Relaxed surfaces of CuSe (P63mc)

Miller indices refer to the conventional cell with roughly a = 3.8 Å, c = 6.3 Å. A slab's termination, or an adsorbate's site, needn't be the most stable one. Unless it was free, the lattice is the bulk crystal's, which may come from another functional.

A (0001) slab (8 Cu and 8 Se atoms), relaxed in r2SCAN with the first 8 atoms held:
16
Lattice="3.7636 0 0 0 6.5187 0 0 0 24.8957" pbc="T T F"
Se 0 2.173 10.347
Se 1.882 5.432 10.347
Cu 1.882 1.086 11.272
Cu 0 4.346 11.272
Se 1.882 1.086 13.624
Se 0 4.346 13.624
Cu 0 2.173 14.549
Cu 1.882 5.432 14.549
Se 1.882 1.088 7.107
Se 0 4.347 7.107
Cu 0 2.173 7.966
Cu 1.882 5.433 7.966
Cu 1.882 1.09 16.13
Cu 0 4.35 16.13
Se 0 2.176 17.014
Se 1.882 5.436 17.014

A (10-12) slab (28 Cu and 28 Se atoms), relaxed in r2SCAN with the first 24 atoms held:
56
Lattice="7.5272 0 0 0 9.2437 0 0 0 29.6639" pbc="T T F"
Cu 0 5.475 11.692
Cu 3.764 5.475 11.692
Se 0 3.287 12.58
Se 3.764 3.287 12.58
Cu 1.882 8.565 13.232
Cu 5.645 8.565 13.232
Se 0 7.143 13.35
Se 3.764 7.143 13.35
Cu 1.882 3.177 14.003
Cu 5.645 3.177 14.003
Se 1.882 0.988 14.891
Se 5.645 0.988 14.891
Cu 0 6.266 15.543
Cu 3.764 6.266 15.543
Se 1.882 4.844 15.661
Se 5.645 4.844 15.661
Cu 0 0.878 16.314
Cu 3.764 0.878 16.314
Se 0 7.934 17.202
Se 3.764 7.934 17.202
Cu 1.882 3.968 17.854
Cu 5.645 3.968 17.854
Se 0 2.545 17.972
Se 3.764 2.545 17.972
Se 0.001 7.567 7.756
Se 3.763 7.567 7.756
Se 3.766 2.425 8.402
Se 7.525 2.425 8.402
Cu -0.001 0.16 9.078
Cu 3.764 0.16 9.078
Cu 1.882 7.604 9.188
Cu 5.645 7.607 9.184
Cu 1.882 3.449 9.271
Cu 5.645 3.453 9.28
Se 1.882 5.526 10.303
Se 5.645 5.533 10.305
Cu 0.002 1.819 10.787
Cu 3.761 1.819 10.787
Se 1.882 0.165 10.956
Se 5.645 0.168 10.957
Cu 1.882 7.875 18.628
Cu 5.645 7.77 18.668
Se 1.882 5.668 19.428
Se 5.645 5.545 19.613
Se 5.645 0.303 20.243
Cu 0.014 1.676 20.171
Cu 3.75 1.676 20.171
Se 1.882 0.217 20.322
Cu 0.084 5.475 21.036
Cu 3.68 5.475 21.036
Cu 1.882 7.408 21.449
Cu 5.645 7.435 21.35
Se 0.706 3.286 21.774
Se 3.058 3.286 21.774
Se 3.795 7.046 22.737
Se 7.496 7.046 22.737

A (10-13) slab (28 Cu and 28 Se atoms), relaxed in r2SCAN with the first 26 atoms held:
56
Lattice="7.5272 0 0 1.8818 11.7713 0 0 0 27.1453" pbc="T T F"
Se 3.764 10.422 10.838
Se 7.527 10.422 10.838
Cu 3.764 0.068 11.002
Cu 7.527 0.068 11.002
Se 1.882 4.085 11.141
Se 5.645 4.085 11.141
Cu 3.764 3.698 12.514
Cu 7.527 3.698 12.514
Se 1.882 7.715 12.653
Se 5.645 7.715 12.653
Cu 3.764 9.132 12.817
Cu 7.527 9.132 12.817
Se 3.764 1.378 12.955
Se 7.527 1.378 12.955
Cu 1.882 0.99 14.329
Cu 5.645 0.99 14.329
Se 3.764 5.007 14.468
Se 7.527 5.007 14.468
Cu 1.882 6.425 14.631
Cu 5.645 6.425 14.631
Se 3.764 10.442 14.77
Se 7.527 10.442 14.77
Cu 1.882 10.054 16.143
Cu 5.645 10.054 16.143
Se 1.882 2.3 16.282
Se 5.645 2.3 16.282
Se 5.646 9.027 7.415
Se 1.879 9.085 7.382
Se 3.763 1.294 8.743
Se 7.529 1.348 8.826
Cu 3.747 8.914 8.838
Cu 7.542 8.923 8.842
Cu 1.892 10.786 8.849
Cu 5.634 10.738 8.872
Se 3.762 6.641 9.316
Se 7.526 6.647 9.315
Cu 1.923 2.239 9.759
Cu 5.605 2.229 9.765
Cu 1.88 6.402 10.66
Cu 5.645 6.405 10.665
Cu 3.775 3.71 16.449
Cu 7.515 3.71 16.453
Se 1.884 7.74 16.527
Se 5.645 7.62 16.649
Cu 5.639 0.036 16.923
Cu 1.892 0.051 16.91
Cu 7.595 7.232 18.047
Cu 3.699 7.225 18.05
Se 1.888 11.334 18.222
Se 5.642 11.311 18.235
Se 3.057 4.947 18.345
Se 8.23 4.952 18.346
Cu 5.64 9.006 18.753
Cu 1.889 9.057 18.801
Se 3.769 8.426 20.032
Se 7.524 8.445 20.023
